Relaxed point defects in Te5Ca6As2Mg2 (R-3m)

Each is one defect in a periodic cell, named by the atoms that it adds and removes. Nearby atoms may have rearranged, and its site needn't be the most stable one. Unless it was free, the lattice is the bulk crystal's, which may come from another functional.

One Te vacancy (As14Ca42Mg14Te34), relaxed in r2SCAN+rVV10:
104
Lattice="8.8613 7.6741 0 -19.9379 -3.8371 0 -4.4307 -2.558 25.4985" pbc="T T T"
Te -19.933 -3.835 0.012
Te -13.296 0.003 0.012
Te -8.862 -0.006 0.013
Te -4.43 0 0.014
Te -6.647 3.837 0.014
Te -2.215 3.838 0.014
Te 2.215 3.837 0.015
Ca -17.713 -2.552 1.873
Ca -13.294 -2.553 1.863
Ca -11.077 1.279 1.856
Ca -6.65 1.275 1.863
Ca -2.21 1.278 1.863
Ca 0 5.105 1.873
Ca 4.421 5.121 1.873
Te -15.484 -1.262 3.729
Te -11.075 -1.274 3.719
Te -6.673 -1.268 3.729
Te 0.003 2.529 3.729
Te -8.867 2.557 3.72
Te -4.43 2.558 3.708
Te 6.65 6.391 3.719
Ca -19.941 -3.906 5.599
Ca -13.231 0.033 5.599
Ca -8.92 0.036 5.599
Ca -4.442 -0.002 5.553
Ca -6.641 3.848 5.553
Ca -2.209 3.828 5.553
Ca 2.216 3.837 5.555
Te -17.736 -2.574 7.4
Te -13.277 -2.543 7.399
Te -6.665 1.286 7.398
Te -2.212 1.26 7.399
Te -0.005 5.134 7.4
Te 4.45 5.111 7.4
Ca -15.513 -1.289 9.246
Ca -6.634 -1.278 9.245
Ca -11.074 -1.203 9.207
Ca -8.927 2.521 9.208
Ca -4.431 2.558 9.244
Ca -0.006 2.567 9.245
Ca 6.711 6.356 9.207
As -19.939 -3.839 10.977
As -13.29 0 10.976
As -8.862 0.002 10.978
As -4.422 -0.004 10.974
As -6.654 3.832 10.974
As -2.216 3.846 10.974
As 2.215 3.837 10.984
Mg -17.723 -2.564 11.784
Mg -13.293 -2.56 11.781
Mg -11.077 1.279 11.787
Mg -6.644 1.28 11.781
Mg -2.218 1.28 11.781
Mg -0.005 5.118 11.784
Mg 4.435 5.119 11.784
Mg -19.939 -3.837 13.687
Mg -15.507 -3.837 13.681
Mg -13.291 -0.001 13.687
Mg -8.86 0.001 13.687
Mg -4.43 0 13.681
Mg -2.215 3.837 13.68
Mg 2.215 3.837 13.686
As -17.724 -2.559 14.492
As -13.292 -2.558 14.49
As -8.862 -2.557 14.492
As -11.077 1.279 14.492
As -6.646 1.279 14.49
As -2.216 1.279 14.49
As 4.432 5.116 14.491
Ca -22.155 -5.115 16.244
Ca -15.507 -1.28 16.243
Ca -11.077 -1.28 16.243
Ca -6.645 -1.278 16.243
Ca -8.86 2.559 16.244
Ca -4.431 2.558 16.242
Ca -0.001 2.558 16.243
Te -19.938 -3.837 18.098
Te -15.507 -3.837 18.099
Te -13.292 0 18.098
Te -8.861 0 18.098
Te -4.431 0.001 18.099
Te -2.216 3.837 18.099
Te 2.215 3.837 18.098
Ca -17.723 -2.558 19.95
Ca -8.861 -2.558 19.95
Ca -11.077 1.279 19.95
Ca 4.43 5.116 19.95
Ca -13.292 -2.558 19.95
Ca -6.646 1.279 19.95
Ca -2.215 1.279 19.95
Te -22.153 -5.117 21.804
Te -15.507 -1.279 21.804
Te -11.076 -1.279 21.805
Te -6.646 -1.279 21.805
Te -8.862 2.558 21.805
Te -4.431 2.558 21.805
Te 0 2.558 21.804
Ca -19.939 -3.837 23.657
Ca -15.509 -3.837 23.657
Ca -13.291 -0.002 23.657
Ca -8.861 0 23.658
Ca -4.43 0.001 23.657
Ca -2.215 3.836 23.657
Ca 2.217 3.838 23.657
